Relaxed structures from a DFT study of Sc on Zr's site in ZrN (Fm-3m)

They can include metastable forms and reference structures, such as a clean host or a free molecule. Learned potentials proposed many of the starting structures, and made any amorphous part.

A periodic cell (N64ScZr63), relaxed in PBEsol:
128
Lattice="0 9.1045 9.1045 9.1045 0 9.1045 9.1045 9.1045 0" pbc="T T T"
N 2.276 2.279 2.277
Zr 4.552 2.302 2.253
Zr 2.255 4.553 2.3
N 4.551 4.554 2.271
Zr 6.846 4.556 2.301
Zr 4.554 6.806 2.253
N 6.825 6.829 2.277
Zr 6.851 9.106 2.295
N 9.102 9.106 2.253
Zr 11.352 9.105 2.295
N 9.103 6.835 4.55
Zr 6.805 6.852 4.55
N 6.83 9.107 4.549
N 11.375 9.106 4.549
N 9.103 11.378 4.55
Zr 4.548 0.003 4.552
Zr 2.297 2.257 4.55
N 4.551 2.274 4.552
Zr 6.805 2.257 4.553
Zr 0.002 4.554 4.552
N 2.271 4.554 4.552
Zr 4.549 4.555 4.552
N 6.831 4.555 4.552
Zr 9.106 4.554 4.551
N 4.55 6.835 4.552
Zr 11.401 6.852 4.55
Zr 9.105 9.106 4.562
N 6.825 2.279 6.826
N 9.103 4.55 6.832
Zr 2.255 4.555 6.803
N 4.551 4.554 6.832
Zr 6.847 4.553 6.803
N 2.275 6.829 6.826
Zr 4.551 6.806 6.85
N 6.823 6.827 6.824
N 11.382 6.827 6.824
N 4.547 9.107 6.833
Zr 6.847 9.106 6.804
N 9.102 9.106 6.833
Zr 11.357 9.105 6.804
N 13.656 9.107 6.833
N 6.823 11.385 6.824
N 11.382 11.385 6.824
N 9.103 13.661 6.832
Zr 4.555 2.302 6.85
Zr 9.1 2.296 6.855
Zr 9.099 6.806 6.852
Zr 9.1 11.405 6.852
Zr 9.099 15.915 6.855
Sc 9.104 0.001 9.104
N 9.102 2.254 9.104
N 6.83 4.551 9.104
Zr 9.105 4.563 9.104
N 11.374 4.551 9.104
Zr 13.652 4.553 9.104
N 4.547 6.833 9.104
N 9.102 6.834 9.104
N 13.657 6.833 9.104
Zr 2.29 6.856 9.104
Zr 6.804 6.852 9.104
Zr 11.399 6.852 9.104
Zr 15.913 6.857 9.104
N 2.25 9.105 9.104
Zr 4.557 9.106 9.104
N 6.83 9.105 9.104
Zr 9.103 9.105 9.104
N 11.372 9.105 9.104
Zr 13.639 9.106 9.104
N 15.952 9.105 9.104
Zr 2.291 11.354 9.104
N 4.547 11.379 9.104
Zr 6.804 11.358 9.104
N 9.102 11.376 9.104
Zr 11.4 11.358 9.104
N 13.657 11.378 9.104
Zr 15.913 11.354 9.104
Zr 9.105 13.646 9.104
N 6.831 13.66 9.104
N 11.374 13.66 9.104
Zr 13.651 13.657 9.104
N 9.101 15.956 9.104
Zr 9.1 2.295 11.353
N 9.103 4.55 11.376
Zr 4.551 6.806 11.358
N 6.823 6.827 11.384
Zr 9.099 6.806 11.356
N 11.382 6.827 11.384
N 4.547 9.107 11.375
Zr 6.847 9.106 11.404
N 9.102 9.106 11.375
Zr 11.357 9.105 11.404
N 13.656 9.107 11.375
N 6.823 11.385 11.384
Zr 9.1 11.405 11.356
N 11.382 11.385 11.384
Zr 13.659 11.407 11.358
N 15.929 11.383 11.382
N 9.103 13.661 11.376
Zr 11.359 13.66 11.405
N 13.655 13.658 11.376
Zr 15.951 13.657 11.405
Zr 9.099 15.916 11.353
N 11.38 15.933 11.382
Zr 9.105 9.107 13.646
N 9.103 6.835 13.658
Zr 6.804 6.852 13.658
Zr 11.401 6.852 13.658
N 6.83 9.107 13.659
N 11.375 9.106 13.659
Zr 13.652 9.107 13.656
N 9.103 11.378 13.658
Zr 11.401 11.361 13.658
N 13.655 11.379 13.656
Zr 15.91 11.361 13.655
N 11.375 13.659 13.656
Zr 13.654 13.659 13.656
N 15.936 13.659 13.656
N 13.655 15.939 13.656
Zr 6.85 9.106 15.914
Zr 11.353 9.105 15.913
N 11.38 11.383 15.931
Zr 11.359 13.657 15.908
N 13.655 13.658 15.937
Zr 15.951 13.66 15.907
N 15.929 15.933 15.931
N 9.102 9.106 15.955
Zr 13.656 11.407 15.955
Zr 13.659 15.911 15.955
